Relaxed crystal structures

ThZr3Ni2 (Fmm2), relaxed in r2SCAN:
{"group": "Fmm2", "cell": {"a": 5.31, "b": 9.45, "c": 9.317}, "sites": [["Th", "4a", 0, 0, 0.175], ["Zr", "4a", 0, 0, 0.8496], ["Zr", "8c", 0, 0.3346, 0.0074], ["Ni", "8b", 0.25, 0.25, 0.2602]]}

ThScNi (Ima2), relaxed in r2SCAN:
{"group": "Ima2", "cell": {"a": 5.675, "b": 6.723, "c": 6.752}, "sites": [["Th", "4b", 0.25, 0.1805, 0.66], ["Sc", "4b", 0.25, 0.8279, 0.3275], ["Ni", "4a", 0, 0, -0.0126]]}

Nb16Ni8C3 (R-3m), relaxed in r2SCAN:
{"group": "R-3m", "cell": {"a": 8.211, "c": 20.117}, "sites": [["Nb", "18h", 0.878, 0.122, 0.0639], ["Nb", "18h", 0.1234, 0.8766, 0.1885], ["Nb", "3b", 0, 0, 0.5], ["Nb", "9e", 0.5, 0, 0], ["Ni", "6c", 0, 0, 0.2975], ["Ni", "18h", 0.8933, 0.1067, 0.4009], ["C", "9d", 0.5, 0, 0.5]]}

Sc4Ni2C (Fd-3m), relaxed in PBEsol:
{"group": "Fd-3m", "origin": 2, "cell": {"a": 12.06}, "sites": [["Sc", "48f", 0.9362, 0.125, 0.125], ["Sc", "16d", 0.5, 0.5, 0.5], ["Ni", "32e", 0.2948, 0.2948, 0.2948], ["C", "16c", 0, 0, 0]]}

ThZr5Ni2 (Amm2), relaxed in r2SCAN:
{"group": "Amm2", "cell": {"a": 9.093, "b": 3.364, "c": 10.997}, "sites": [["Th", "2a", 0, 0, 0.435], ["Zr", "2b", 0.5, 0, 0.5977], ["Zr", "4c", 0.208, 0, 0.157], ["Zr", "4c", 0.3126, 0, 0.8853], ["Ni", "2a", 0, 0, 0.7343], ["Ni", "2b", 0.5, 0, 0.293]]}

ThZr5Ni2 (Amm2), relaxed in PBEsol:
{"group": "Amm2", "cell": {"a": 9.016, "b": 3.325, "c": 10.784}, "sites": [["Th", "2a", 0, 0, 0.435], ["Zr", "2b", 0.5, 0, 0.5963], ["Zr", "4c", 0.2107, 0, 0.156], ["Zr", "4c", 0.3095, 0, 0.8845], ["Ni", "2a", 0, 0, 0.7319], ["Ni", "2b", 0.5, 0, 0.2929]]}

V4Ni2C (Fd-3m), relaxed in r2SCAN:
{"group": "Fd-3m", "origin": 2, "cell": {"a": 10.867}, "sites": [["V", "48f", 0.9414, 0.125, 0.125], ["V", "16d", 0.5, 0.5, 0.5], ["Ni", "32e", 0.2924, 0.2924, 0.2924], ["C", "16c", 0, 0, 0]]}

ThZr5Ni2 (Cm), relaxed in r2SCAN:
{"group": "Cm", "cell": {"a": 10.773, "b": 3.364, "c": 9.242, "beta": 89.71}, "sites": [["Th", "2a", 0.136, 0, 0.045], ["Zr", "2a", 0.1419, 0, 0.4393], ["Zr", "2a", 0.8742, 0, 0.9289], ["Zr", "2a", 0.8723, 0, 0.5436], ["Zr", "2a", 0.4241, 0, 0.2517], ["Zr", "2a", 0.5909, 0, 0.7263], ["Ni", "2a", 0.7355, 0, 0.2425], ["Ni", "2a", 0.2851, 0, 0.733]]}

ThZr5Ni2 (P21/m), relaxed in r2SCAN:
{"group": "P2_1/m", "cell": {"a": 6.654, "b": 9.194, "c": 5.682, "beta": 105.6}, "sites": [["Th", "2e", 0.2062, 0.25, 0.8324], ["Zr", "2e", 0.7147, 0.25, 0.8384], ["Zr", "4f", 0.0701, 0.056, 0.2708], ["Zr", "4f", 0.5747, 0.0478, 0.2745], ["Ni", "2e", 0.3763, 0.25, 0.4485], ["Ni", "2e", 0.8471, 0.25, 0.4371]]}

ThZr5Ni2 (P21/m), relaxed in r2SCAN:
{"group": "P2_1/m", "cell": {"a": 6.201, "b": 9.237, "c": 5.908, "beta": 90}, "sites": [["Th", "2e", 0.0328, 0.25, 0.8388], ["Zr", "2e", 0.5384, 0.25, 0.6547], ["Zr", "4f", 0.2011, 0.0636, 0.365], ["Zr", "4f", 0.6923, 0.0506, 0.1484], ["Ni", "2e", 0.8752, 0.25, 0.3912], ["Ni", "2e", 0.4042, 0.25, 0.0988]]}
